Relaxed structures from a DFT study of these cases:
- tricarbonyl(cycloheptatriene)molybdenum adsorbed on a full inhibitor layer of butylphosphonic acid (bound by BuPO3H2 + OH* → PC4H10O3* + H2O; 5.4 per nm²) on amorphous Al2O3 with 7.2 OH per nm²
- the reaction [C4H10O3P]* + Mo(cht)(CO)3 → [C4H10O3P]Mo(cht)(CO)2* + CO (Mo(cht)(CO)3 = tricarbonyl(cycloheptatriene)molybdenum) at a full inhibitor layer of butylphosphonic acid (bound by BuPO3H2 + OH* → PC4H10O3* + H2O; 5.4 per nm²) on amorphous Al2O3 with 7.2 OH per nm²
- the reaction Mo(cht)(CO)3 → Mo(cht)(CO)2* + CO (Mo(cht)(CO)3 = tricarbonyl(cycloheptatriene)molybdenum) at a full inhibitor layer of butylphosphonic acid (bound by BuPO3H2 + OH* → PC4H10O3* + H2O; 5.4 per nm²) on amorphous Al2O3 with 7.2 OH per nm²
- tricarbonyl(cycloheptatriene)molybdenum adsorbed on a full inhibitor layer of butylphosphonic acid (bound by BuPO3H2 + OH* → PC4H10O3* + H2O; 5.4 per nm²), less one molecule per cell, on amorphous Al2O3 with 7.2 OH per nm²
- the reaction [C4H10O3P]* + Mo(cht)(CO)3 → [C4H10O3P]Mo(cht)(CO)2* + CO (Mo(cht)(CO)3 = tricarbonyl(cycloheptatriene)molybdenum) at a full inhibitor layer of butylphosphonic acid (bound by BuPO3H2 + OH* → PC4H10O3* + H2O; 5.4 per nm²), less one molecule per cell, on amorphous Al2O3 with 7.2 OH per nm²

They can include metastable forms and reference structures, such as a clean host or a free molecule. Learned potentials proposed many of the starting structures, and made any amorphous part.

A slab (Al36C34H76MoO76P6), relaxed in r2SCAN+rVV10 with the first 52 atoms held:
229
Lattice="10.3634 0 0 -0.0736 10.699 0 0 0 35" pbc="T T F"
H 0.559 4.656 6
H 9.607 0.713 6.199
H 5.632 10.403 6.731
O 0.467 5.129 6.829
O 9.748 10.666 6.761
H 9.216 6.821 7.071
O 5.081 10.394 7.52
H 5.85 3.325 7.611
H 1.074 0.032 7.696
O 8.667 6.339 7.703
O 9.895 2.857 7.856
O 7.309 9.059 7.923
O 7.394 1.112 8.008
O 5.21 2.731 8.013
O 2.407 3.369 8.13
Al 9.449 4.684 8.081
Al 1.776 5.05 8.104
O 2.843 6.349 8.106
Al 8.641 10.293 8.097
O 1.708 0.529 8.281
Al 1.059 2.227 8.485
Al 5.694 1.061 8.626
O 7.882 4.029 8.639
O 9.609 8.793 8.656
Al 8.473 2.212 8.85
Al 5.698 9.097 8.78
Al 8.071 7.672 8.858
O 3.776 9.044 9.201
Al 3.864 3.176 9.336
O 0.419 4.942 9.326
O 9.387 0.712 9.424
Al 3.141 7.388 9.432
O 4.031 1.361 9.509
O 6.329 7.542 9.528
Al 2.936 10.63 9.5
O 5.972 10.427 9.972
Al 6.879 4.149 10.114
O 0.801 2.328 10.245
O 5.134 4.168 10.174
Al 10.305 8.272 10.16
O 1.593 7.613 10.329
O 9.011 7.104 10.36
O 7.605 2.534 10.503
O 2.728 4.054 10.619
Al 0.226 0.58 10.739
O 4.096 6.629 10.674
Al 0.954 4.024 10.781
O 1.936 10.629 10.955
O 7.274 5.504 11.122
Al 5.875 6.843 11.183
O 9.971 9.604 11.252
Al 4.009 4.947 11.604
Al 8.901 5.941 11.7
Al 5.876 10.212 11.691
O 10.037 4.531 11.931
Al 8.234 1.935 12.051
Al 1.991 7.286 12.101
O 6.254 8.474 12.154
O 9.888 1.354 12.256
O 4.414 0.152 12.354
O 7.179 0.532 12.511
O 4.609 3.429 12.628
O 2.458 5.629 12.587
O 5.236 5.892 12.644
Al 2.542 10.347 12.646
O 0.303 7.471 12.68
Al 10.079 9.164 12.91
Al 4.163 1.796 13.12
O 2.779 8.556 13.099
O 7.759 3.227 13.208
O 2.481 1.449 13.313
O 8.592 6 13.447
O 0.894 10.28 13.469
Al 6.067 3.524 13.713
Al 0.736 1.334 13.796
Al 9.449 4.379 13.828
Al 6.992 8.461 13.793
O 8.714 8.649 13.849
Al 6.89 0.734 14.277
O 5.544 1.86 14.283
Al 2.103 5.361 14.301
Al 4.991 6.095 14.341
O 10.296 2.813 14.353
Al 9.766 7.032 14.42
O 0.409 5.496 14.583
O 6.228 9.825 14.667
O 6.152 7.314 14.82
O 3.342 6.596 14.868
O 5.755 4.647 15.006
O 8.328 1.006 15.135
O 2.785 3.946 15.081
O 0.818 8.126 15.137
Al 2.613 8.26 15.053
O 3.512 9.919 15.3
O 8.564 4.148 15.548
Al 9.068 2.476 15.619
H 2.872 10.596 15.612
O 1.1 0.766 15.687
H 6.57 6.905 15.682
H 0.504 8.352 16.024
O 8.946 7.25 16.051
Al 5.165 9.79 16.06
H 8.905 10.417 16.222
H 8.942 4.611 16.366
P 3.07 3.781 16.587
O 3.186 2.243 16.811
O 6.899 6.118 16.818
O 6.627 2.723 16.859
Al 6.112 4.475 16.861
O 9.563 10.214 16.939
O 5.897 0.374 16.995
P 0.293 0.733 16.971
O 2.603 8.142 16.974
O 9.866 2.044 17.145
O 4.34 4.443 17.07
O 5.048 8.469 17.182
H 0.795 4.113 17.267
P 8.35 6.546 17.276
H 1.795 5.556 17.419
H 3.839 2.09 17.605
C 1.772 4.472 17.581
O 9.137 5.359 17.736
P 6.148 1.633 17.842
P 3.771 8.025 17.972
H 7.801 8.691 18.189
H 2.172 0.992 18.318
C 1.251 0.421 18.424
H 1.438 10.065 18.355
H 8.208 0.727 18.599
O 4.865 1.966 18.597
O 3.928 6.66 18.576
C 8.096 7.724 18.607
O 6.457 4.465 18.698
H 3.676 10.198 18.966
C 7.412 1.306 19.066
C 2.053 4.157 19.052
H 10.068 8.472 19.084
H 1.837 3.101 19.24
H 7.228 7.342 19.158
H 7.841 2.284 19.304
H 3.116 4.303 19.256
C 3.518 9.18 19.331
C 9.3 7.834 19.538
H 4.689 6.318 19.57
H 9.754 6.848 19.643
H 2.459 9.089 19.583
H 0.051 1.72 19.669
C 0.567 0.757 19.754
H 1.444 6.068 19.77
H 5.034 2.852 19.92
H 0.194 4.84 19.893
H 10.158 0.011 19.967
C 1.266 5.018 20.025
P 6.117 4.683 20.144
H 6.776 10.229 20.151
C 6.861 0.611 20.317
O 5.342 5.979 20.411
H 5.288 8.456 20.397
H 5.821 0.899 20.476
C 4.327 8.931 20.615
H 2.315 1.59 20.684
O 5.283 3.458 20.684
H 8.174 5.625 20.75
H 8.523 9.365 20.835
C 1.56 0.829 20.914
H 8.216 3.883 20.867
C 8.93 8.356 20.919
H 2.034 10.587 20.998
C 7.613 4.761 21.119
H 4.563 9.9 21.062
H 3.279 7.145 21.23
H 8.115 7.742 21.326
H 8.693 0.714 21.457
C 1.701 4.759 21.459
H 0.534 9.014 21.512
C 7.634 0.943 21.586
H 2.777 4.927 21.561
C 3.572 8.108 21.654
H 7.572 2.021 21.759
H 1.502 3.727 21.755
H 0.186 7.351 21.949
C 10.111 8.348 21.872
H 2.643 8.627 21.909
C 0.895 1.14 22.246
H 0.288 2.047 22.192
H 1.189 5.408 22.169
H 0.239 0.33 22.568
C 7.385 4.855 22.625
H 5.309 7.357 22.696
H 7.083 9.824 22.676
C 7.088 0.209 22.802
H 6.749 5.72 22.842
C 4.388 7.901 22.92
H 9.836 8.666 22.879
H 6.033 0.454 22.953
H 1.634 1.289 23.034
H 3.424 2.781 22.957
H 6.829 3.974 22.967
H 9.242 5.849 23.054
H 9.314 4.103 23.205
H 4.241 4.965 23.25
C 8.684 4.976 23.411
H 4.668 8.859 23.367
H 7.632 0.479 23.709
H 3.823 7.34 23.666
C 3.851 3.007 23.927
C 4.321 4.291 24.097
H 3.702 0.951 24.46
O 1.231 6.775 24.451
H 5.262 1.659 24.849
C 4.182 1.853 24.841
C 8.442 5.101 24.908
C 1.738 5.817 24.854
O 0.065 2.432 25.054
H 7.845 5.99 25.131
H 5.161 5.909 25.218
C 0.966 3.122 25.259
H 7.904 4.231 25.292
C 4.792 4.894 25.309
H 9.377 5.186 25.462
Mo 2.561 4.224 25.671
C 3.677 2.121 26.237
C 4.707 4.388 26.615
H 3.117 1.331 26.724
C 4.125 3.149 27.043
C 1.626 4.862 27.277
H 5.02 5.062 27.404
H 3.909 3.086 28.104
O 1.065 5.286 28.194

A slab (Al36C34H76MoO76P6), relaxed in r2SCAN+rVV10 with the first 52 atoms held:
229
Lattice="10.3634 0 0 -0.0736 10.699 0 0 0 35" pbc="T T F"
H 0.559 4.656 6
H 9.607 0.713 6.199
H 5.632 10.403 6.731
O 0.467 5.129 6.829
O 9.748 10.666 6.761
H 9.216 6.821 7.071
O 5.081 10.394 7.52
H 5.85 3.325 7.611
H 1.074 0.032 7.696
O 8.667 6.339 7.703
O 9.895 2.857 7.856
O 7.309 9.059 7.923
O 7.394 1.112 8.008
O 5.21 2.731 8.013
O 2.407 3.369 8.13
Al 9.449 4.684 8.081
Al 1.776 5.05 8.104
O 2.843 6.349 8.106
Al 8.641 10.293 8.097
O 1.708 0.529 8.281
Al 1.059 2.227 8.485
Al 5.694 1.061 8.626
O 7.882 4.029 8.639
O 9.609 8.793 8.656
Al 8.473 2.212 8.85
Al 5.698 9.097 8.78
Al 8.071 7.672 8.858
O 3.776 9.044 9.201
Al 3.864 3.176 9.336
O 0.419 4.942 9.326
O 9.387 0.712 9.424
Al 3.141 7.388 9.432
O 4.031 1.361 9.509
O 6.329 7.542 9.528
Al 2.936 10.63 9.5
O 5.972 10.427 9.972
Al 6.879 4.149 10.114
O 0.801 2.328 10.245
O 5.134 4.168 10.174
Al 10.305 8.272 10.16
O 1.593 7.613 10.329
O 9.011 7.104 10.36
O 7.605 2.534 10.503
O 2.728 4.054 10.619
Al 0.226 0.58 10.739
O 4.096 6.629 10.674
Al 0.954 4.024 10.781
O 1.936 10.629 10.955
O 7.274 5.504 11.122
Al 5.875 6.843 11.183
O 9.971 9.604 11.252
Al 4.009 4.947 11.604
Al 8.901 5.941 11.7
Al 5.877 10.211 11.691
O 10.037 4.531 11.93
Al 8.235 1.935 12.05
Al 1.992 7.285 12.101
O 6.255 8.473 12.154
O 9.889 1.355 12.255
O 4.415 0.152 12.353
O 7.179 0.532 12.51
O 4.609 3.43 12.63
O 2.46 5.628 12.592
O 5.236 5.892 12.645
Al 2.543 10.348 12.645
O 0.304 7.47 12.679
Al 10.081 9.164 12.91
Al 4.165 1.796 13.119
O 2.78 8.557 13.098
O 7.758 3.227 13.207
O 2.482 1.452 13.31
O 8.591 6 13.447
O 0.896 10.281 13.466
Al 6.068 3.524 13.713
Al 0.738 1.335 13.793
Al 9.449 4.379 13.827
Al 6.995 8.46 13.793
O 8.715 8.649 13.847
Al 6.891 0.733 14.275
O 5.545 1.86 14.282
Al 2.104 5.365 14.308
Al 4.992 6.097 14.343
O 10.297 2.814 14.351
Al 9.767 7.033 14.417
O 0.408 5.497 14.584
O 6.23 9.824 14.666
O 6.156 7.313 14.821
O 3.344 6.601 14.873
O 5.755 4.646 15.007
O 8.331 1.004 15.131
O 2.777 3.958 15.107
O 0.82 8.127 15.134
Al 2.614 8.265 15.053
O 3.516 9.922 15.295
O 8.562 4.145 15.549
Al 9.07 2.475 15.617
H 2.877 10.598 15.609
O 1.108 0.768 15.678
H 6.575 6.904 15.683
O 8.95 7.252 16.047
H 0.504 8.355 16.02
Al 5.167 9.787 16.058
H 8.908 10.416 16.209
H 8.947 4.608 16.365
P 3.073 3.79 16.611
O 3.181 2.251 16.826
O 6.907 6.117 16.819
O 6.629 2.713 16.857
Al 6.124 4.47 16.858
O 9.568 10.209 16.923
O 5.895 0.368 16.998
P 0.299 0.727 16.96
O 2.6 8.161 16.977
O 9.871 2.038 17.139
O 4.351 4.445 17.082
O 5.047 8.466 17.18
H 0.805 4.115 17.321
P 8.361 6.542 17.272
H 1.801 5.562 17.465
H 3.838 2.091 17.615
C 1.785 4.478 17.624
O 9.153 5.355 17.725
P 6.149 1.627 17.843
P 3.768 8.035 17.975
H 7.834 8.687 18.196
H 2.175 0.979 18.314
H 1.439 10.052 18.34
C 1.253 0.408 18.412
H 8.21 0.725 18.606
O 4.867 1.964 18.6
O 3.914 6.669 18.579
C 8.121 7.715 18.608
O 6.491 4.453 18.689
H 3.713 10.212 18.974
C 7.404 1.292 19.074
C 2.09 4.157 19.091
H 10.104 8.44 19.078
H 7.253 7.34 19.163
H 7.825 2.27 19.329
H 1.886 3.099 19.274
H 3.155 4.31 19.276
C 3.532 9.196 19.336
C 9.331 7.81 19.535
H 0.033 1.705 19.632
H 4.71 6.325 19.555
H 9.774 6.818 19.637
H 2.471 9.129 19.584
C 0.553 0.746 19.732
H 1.464 6.057 19.83
H 5.034 2.862 19.899
H 10.073 10.696 19.94
H 0.246 4.801 20.006
P 6.135 4.685 20.13
C 1.319 5.004 20.092
H 6.765 10.196 20.125
C 6.849 0.574 20.312
O 5.381 5.998 20.378
H 5.291 8.457 20.411
H 5.809 0.86 20.475
C 4.325 8.923 20.626
H 2.29 1.59 20.667
O 5.276 3.477 20.66
H 8.192 5.601 20.768
H 8.553 9.345 20.82
C 1.523 0.844 20.908
H 8.212 3.858 20.873
C 8.962 8.338 20.913
H 1.99 10.601 21.038
C 7.616 4.741 21.125
H 4.551 9.884 21.097
H 3.252 7.134 21.165
H 8.148 7.725 21.321
H 8.694 0.721 21.417
C 1.821 4.758 21.509
H 0.555 9.02 21.515
C 7.629 0.882 21.584
H 2.894 4.961 21.566
C 3.554 8.075 21.63
H 7.518 1.949 21.808
H 1.669 3.719 21.811
C 10.139 8.345 21.871
H 2.63 8.599 21.892
H 0.223 7.351 21.95
H 0.198 2.101 22.086
C 0.825 1.213 22.207
H 1.315 5.388 22.244
H 0.181 0.406 22.562
H 3.601 2.273 22.55
C 7.377 4.826 22.631
H 7.248 9.694 22.618
H 5.274 7.271 22.655
C 7.164 0.063 22.78
H 6.714 5.669 22.853
C 4.352 7.803 22.895
H 9.85 8.667 22.874
H 6.098 0.206 22.966
H 1.539 1.429 23.001
H 5.275 2.233 23.046
H 6.85 3.928 22.972
H 9.185 5.893 23.068
H 9.348 4.149 23.175
C 4.248 2.29 23.427
C 8.677 4.984 23.41
H 4.623 8.735 23.399
H 3.784 7.193 23.602
H 7.698 0.351 23.689
H 3.447 4.351 23.668
H 3.293 0.333 23.911
C 4.026 3.584 24.167
C 3.927 1.115 24.315
C 8.45 5.05 24.912
O 0.241 2.581 25.064
H 7.769 5.868 25.168
C 4.741 3.969 25.282
H 8.011 4.119 25.277
C 4.614 0.81 25.474
C 1.316 2.554 25.484
H 9.383 5.207 25.453
H 4.697 5.014 25.573
H 4.415 10.514 25.886
Mo 3.158 2.5 26.206
C 5.43 3.112 26.206
C 5.376 1.713 26.289
H 5.966 3.61 27.004
H 5.876 1.272 27.143
C 2.636 3.926 27.463
C 2.507 1.265 27.598
O 2.327 4.738 28.221
O 2.126 0.567 28.434

A slab (Al36C34H76MoO76P6), relaxed in r2SCAN+rVV10 with the first 52 atoms held:
229
Lattice="10.3634 0 0 -0.0736 10.699 0 0 0 35" pbc="T T F"
H 0.559 4.656 6
H 9.607 0.713 6.199
H 5.632 10.403 6.731
O 0.467 5.129 6.829
O 9.748 10.666 6.761
H 9.216 6.821 7.071
O 5.081 10.394 7.52
H 5.85 3.325 7.611
H 1.074 0.032 7.696
O 8.667 6.339 7.703
O 9.895 2.857 7.856
O 7.309 9.059 7.923
O 7.394 1.112 8.008
O 5.21 2.731 8.013
O 2.407 3.369 8.13
Al 9.449 4.684 8.081
Al 1.776 5.05 8.104
O 2.843 6.349 8.106
Al 8.641 10.293 8.097
O 1.708 0.529 8.281
Al 1.059 2.227 8.485
Al 5.694 1.061 8.626
O 7.882 4.029 8.639
O 9.609 8.793 8.656
Al 8.473 2.212 8.85
Al 5.698 9.097 8.78
Al 8.071 7.672 8.858
O 3.776 9.044 9.201
Al 3.864 3.176 9.336
O 0.419 4.942 9.326
O 9.387 0.712 9.424
Al 3.141 7.388 9.432
O 4.031 1.361 9.509
O 6.329 7.542 9.528
Al 2.936 10.63 9.5
O 5.972 10.427 9.972
Al 6.879 4.149 10.114
O 0.801 2.328 10.245
O 5.134 4.168 10.174
Al 10.305 8.272 10.16
O 1.593 7.613 10.329
O 9.011 7.104 10.36
O 7.605 2.534 10.503
O 2.728 4.054 10.619
Al 0.226 0.58 10.739
O 4.096 6.629 10.674
Al 0.954 4.024 10.781
O 1.936 10.629 10.955
O 7.274 5.504 11.122
Al 5.875 6.843 11.183
O 9.971 9.604 11.252
Al 4.009 4.947 11.604
Al 8.901 5.941 11.7
Al 5.876 10.213 11.691
O 10.037 4.531 11.93
Al 8.234 1.935 12.051
Al 1.991 7.286 12.101
O 6.255 8.474 12.154
O 9.889 1.354 12.255
O 4.414 0.153 12.354
O 7.179 0.532 12.512
O 4.609 3.429 12.628
O 2.458 5.628 12.586
O 5.236 5.891 12.643
Al 2.542 10.347 12.646
O 0.303 7.471 12.68
Al 10.079 9.164 12.91
Al 4.163 1.797 13.121
O 2.779 8.557 13.099
O 7.759 3.227 13.208
O 2.48 1.449 13.313
O 8.592 6 13.447
O 0.894 10.281 13.469
Al 6.068 3.524 13.713
Al 0.736 1.334 13.796
Al 9.45 4.379 13.828
Al 6.992 8.462 13.793
O 8.714 8.649 13.848
Al 6.891 0.734 14.277
O 5.544 1.861 14.283
Al 2.104 5.36 14.301
Al 4.991 6.096 14.341
O 10.296 2.813 14.353
Al 9.766 7.032 14.42
O 0.41 5.496 14.583
O 6.228 9.825 14.668
O 6.153 7.314 14.819
O 3.342 6.596 14.867
O 5.756 4.647 15.006
O 8.328 1.006 15.136
O 2.786 3.946 15.082
O 0.819 8.126 15.136
Al 2.614 8.26 15.054
O 3.512 9.92 15.3
O 8.564 4.148 15.548
Al 9.068 2.477 15.619
H 2.872 10.596 15.613
O 1.099 0.766 15.688
H 6.571 6.906 15.681
H 0.505 8.35 16.024
O 8.947 7.251 16.051
Al 5.164 9.791 16.061
H 8.905 10.417 16.224
H 8.942 4.612 16.365
P 3.071 3.782 16.588
O 3.186 2.243 16.812
O 6.9 6.119 16.817
O 6.627 2.723 16.86
Al 6.113 4.476 16.86
O 9.562 10.215 16.941
O 5.894 0.376 16.997
P 0.293 0.734 16.972
O 2.605 8.14 16.973
O 9.866 2.045 17.145
O 4.342 4.443 17.07
O 5.049 8.469 17.182
H 0.796 4.115 17.266
P 8.351 6.547 17.275
H 1.797 5.558 17.419
H 3.838 2.091 17.606
C 1.774 4.474 17.581
O 9.139 5.36 17.736
P 6.148 1.634 17.843
P 3.773 8.022 17.972
H 7.803 8.692 18.187
H 2.171 0.992 18.32
C 1.25 0.422 18.426
H 1.437 10.066 18.356
H 8.207 0.725 18.6
O 4.866 1.969 18.6
O 3.933 6.659 18.577
C 8.096 7.725 18.606
O 6.462 4.467 18.698
H 3.674 10.197 18.964
C 7.411 1.306 19.067
C 2.052 4.158 19.052
H 10.067 8.471 19.088
H 1.84 3.101 19.239
H 7.227 7.344 19.155
H 7.843 2.283 19.304
H 3.115 4.309 19.259
C 3.517 9.179 19.33
C 9.297 7.834 19.54
H 4.705 6.319 19.582
H 9.751 6.847 19.646
H 2.458 9.086 19.58
H 0.052 1.721 19.672
C 0.566 0.757 19.756
H 1.437 6.067 19.772
H 5.035 2.857 19.918
H 0.188 4.836 19.886
H 10.157 0.012 19.968
C 1.259 5.015 20.023
P 6.125 4.684 20.145
H 6.771 10.231 20.154
C 6.86 0.612 20.319
O 5.357 5.986 20.414
H 5.286 8.457 20.399
H 5.822 0.904 20.48
C 4.324 8.931 20.615
H 2.316 1.588 20.686
O 5.285 3.464 20.682
H 8.183 5.622 20.759
H 8.52 9.366 20.835
C 1.56 0.826 20.916
H 8.221 3.879 20.87
C 8.923 8.355 20.92
H 2.033 10.583 20.997
C 7.619 4.758 21.123
H 4.558 9.9 21.062
H 3.273 7.146 21.227
H 8.105 7.744 21.322
H 8.696 0.712 21.454
C 1.687 4.753 21.458
H 0.528 9.004 21.523
C 7.637 0.941 21.587
H 2.763 4.921 21.565
C 3.566 8.109 21.652
H 7.578 2.02 21.761
H 1.487 3.721 21.752
C 10.1 8.342 21.878
H 2.636 8.628 21.903
H 0.17 7.343 21.957
C 0.897 1.135 22.25
H 0.29 2.041 22.2
H 1.173 5.401 22.169
H 0.243 0.323 22.572
C 7.383 4.846 22.628
H 5.293 7.348 22.705
H 7.089 9.822 22.676
C 7.095 0.206 22.803
H 6.753 5.716 22.845
C 4.376 7.902 22.922
H 9.822 8.661 22.884
H 6.04 0.451 22.957
H 1.639 1.282 23.036
H 3.415 2.799 22.956
H 6.818 3.968 22.961
H 9.247 5.82 23.075
H 9.301 4.073 23.219
H 4.209 4.993 23.243
C 8.678 4.952 23.424
H 4.663 8.86 23.364
H 7.641 0.476 23.709
H 3.803 7.351 23.669
C 3.853 3.029 23.92
C 4.309 4.318 24.086
H 3.745 0.97 24.45
O 1.207 6.767 24.468
H 5.297 1.707 24.825
C 4.213 1.88 24.827
C 8.425 5.072 24.919
C 1.722 5.811 24.867
O 0.086 2.418 25.073
H 7.835 5.966 25.141
H 5.145 5.943 25.199
C 0.983 3.115 25.276
H 7.875 4.206 25.295
C 4.79 4.923 25.293
H 9.357 5.145 25.482
Mo 2.571 4.229 25.679
C 3.717 2.137 26.228
C 4.727 4.414 26.599
H 3.171 1.34 26.719
C 4.162 3.169 27.032
C 1.65 4.862 27.297
H 5.044 5.09 27.385
H 3.959 3.103 28.096
O 1.091 5.269 28.222

A slab (Al36C24H68O73P6), relaxed in r2SCAN+rVV10 with the first 52 atoms held:
207
Lattice="10.3634 0 0 -0.0736 10.699 0 0 0 32.5" pbc="T T F"
H 0.559 4.656 6
H 9.607 0.713 6.199
H 5.632 10.403 6.731
O 0.467 5.129 6.829
O 9.748 10.666 6.761
H 9.216 6.821 7.071
O 5.081 10.394 7.52
H 5.85 3.325 7.611
H 1.074 0.032 7.696
O 8.667 6.339 7.703
O 9.895 2.857 7.856
O 7.309 9.059 7.923
O 7.394 1.112 8.008
O 5.21 2.731 8.013
O 2.407 3.369 8.13
Al 9.449 4.684 8.081
Al 1.776 5.05 8.104
O 2.843 6.349 8.106
Al 8.641 10.293 8.097
O 1.708 0.529 8.281
Al 1.059 2.227 8.485
Al 5.694 1.061 8.626
O 7.882 4.029 8.639
O 9.609 8.793 8.656
Al 8.473 2.212 8.85
Al 5.698 9.097 8.78
Al 8.071 7.672 8.858
O 3.776 9.044 9.201
Al 3.864 3.176 9.336
O 0.419 4.942 9.326
O 9.387 0.712 9.424
Al 3.141 7.388 9.432
O 4.031 1.361 9.509
O 6.329 7.542 9.528
Al 2.936 10.63 9.5
O 5.972 10.427 9.972
Al 6.879 4.149 10.114
O 0.801 2.328 10.245
O 5.134 4.168 10.174
Al 10.305 8.272 10.16
O 1.593 7.613 10.329
O 9.011 7.104 10.36
O 7.605 2.534 10.503
O 2.728 4.054 10.619
Al 0.226 0.58 10.739
O 4.096 6.629 10.674
Al 0.954 4.024 10.781
O 1.936 10.629 10.955
O 7.274 5.504 11.122
Al 5.875 6.843 11.183
O 9.971 9.604 11.252
Al 4.009 4.947 11.604
Al 8.901 5.94 11.7
Al 5.878 10.212 11.691
O 10.038 4.531 11.931
Al 8.236 1.936 12.05
Al 1.992 7.284 12.1
O 6.257 8.472 12.151
O 9.89 1.355 12.256
O 4.415 0.152 12.353
O 7.181 0.533 12.508
O 4.609 3.43 12.63
O 2.46 5.628 12.593
O 5.237 5.892 12.644
Al 2.544 10.349 12.645
O 0.305 7.47 12.678
Al 10.083 9.163 12.91
Al 4.166 1.796 13.119
O 2.78 8.557 13.096
O 7.76 3.227 13.208
O 2.483 1.451 13.314
O 8.592 6.001 13.447
O 0.897 10.281 13.469
Al 6.069 3.524 13.712
Al 0.738 1.334 13.796
Al 9.451 4.379 13.827
Al 6.997 8.458 13.789
O 8.717 8.649 13.848
Al 6.894 0.732 14.274
O 5.547 1.859 14.281
Al 2.104 5.366 14.31
Al 4.993 6.097 14.342
O 10.299 2.814 14.353
Al 9.766 7.033 14.42
O 0.408 5.497 14.585
O 6.231 9.822 14.657
O 6.16 7.311 14.819
O 3.345 6.603 14.871
O 5.755 4.646 15.007
Al 2.613 8.267 15.046
O 8.333 1.003 15.131
O 2.774 3.96 15.111
O 0.819 8.128 15.131
O 3.516 9.925 15.289
O 8.565 4.147 15.549
Al 9.07 2.475 15.617
H 2.877 10.599 15.608
O 1.1 0.765 15.689
H 6.58 6.902 15.68
H 0.507 8.353 16.02
Al 5.168 9.787 16.048
O 8.951 7.253 16.053
H 8.909 10.409 16.221
H 8.953 4.609 16.361
P 3.072 3.785 16.613
O 3.181 2.244 16.82
O 6.633 2.714 16.85
O 6.91 6.114 16.819
Al 6.124 4.469 16.857
O 9.564 10.211 16.941
O 5.907 0.365 16.984
P 0.293 0.732 16.972
O 2.598 8.164 16.966
O 9.864 2.043 17.145
O 4.353 4.437 17.083
O 5.048 8.465 17.168
H 0.81 4.096 17.341
P 8.361 6.543 17.277
H 1.794 5.552 17.469
H 3.842 2.081 17.605
C 1.789 4.469 17.634
O 9.156 5.36 17.736
P 6.155 1.623 17.831
P 3.768 8.035 17.96
H 7.837 8.691 18.2
H 2.166 0.993 18.328
C 1.246 0.42 18.428
H 1.436 10.064 18.355
H 8.208 0.709 18.597
O 4.871 1.953 18.586
O 3.912 6.667 18.561
C 8.103 7.715 18.614
O 6.489 4.447 18.69
H 3.714 10.21 18.958
C 7.413 1.292 19.061
C 2.106 4.16 19.101
H 7.218 7.345 19.144
H 10.084 8.413 19.14
H 7.845 2.268 19.3
H 1.933 3.096 19.29
H 3.166 4.342 19.284
C 3.533 9.195 19.32
H 4.695 6.318 19.539
C 9.288 7.796 19.575
H 2.472 9.126 19.566
H 0.051 1.719 19.673
H 9.714 6.797 19.69
C 0.555 0.75 19.756
H 1.442 6.045 19.847
H 5.022 2.849 19.89
H 10.137 0.011 19.955
H 0.243 4.77 19.995
P 6.115 4.674 20.127
C 1.312 4.987 20.1
H 6.758 10.218 20.143
C 6.851 0.6 20.309
O 5.357 5.984 20.37
H 5.291 8.456 20.393
H 5.813 0.896 20.465
C 4.324 8.919 20.608
H 2.318 1.541 20.698
O 5.264 3.46 20.654
H 8.208 3.879 20.844
H 8.141 5.624 20.844
H 8.517 9.351 20.844
C 1.539 0.804 20.925
C 8.891 8.331 20.943
H 1.985 10.547 21.025
C 7.586 4.729 21.14
H 3.265 7.117 21.133
H 4.544 9.877 21.085
H 8.045 7.744 21.323
H 8.675 0.66 21.462
C 1.793 4.735 21.523
C 7.623 0.923 21.581
H 2.855 4.972 21.62
C 3.554 8.058 21.603
H 0.496 8.93 21.604
H 7.596 2.005 21.739
H 1.673 3.686 21.8
C 10.037 8.295 21.939
H 2.622 8.572 21.861
H 0.072 7.283 22.041
C 0.872 1.148 22.25
H 0.271 2.057 22.165
H 1.244 5.334 22.254
H 0.209 0.347 22.582
C 7.322 4.71 22.643
H 5.292 7.3 22.629
H 6.975 9.836 22.677
C 7.046 0.223 22.803
H 6.728 3.826 22.899
H 6.714 5.577 22.923
C 4.348 7.79 22.872
H 9.729 8.641 22.929
H 6.011 0.531 22.973
H 1.615 1.311 23.033
H 9.233 3.859 23.137
H 9.19 5.608 23.207
H 4.574 8.721 23.398
C 8.614 4.709 23.451
H 3.798 7.141 23.557
H 7.616 0.458 23.705
C 8.364 4.641 24.95
H 7.819 3.731 25.213
H 7.767 5.492 25.285
H 9.298 4.645 25.513
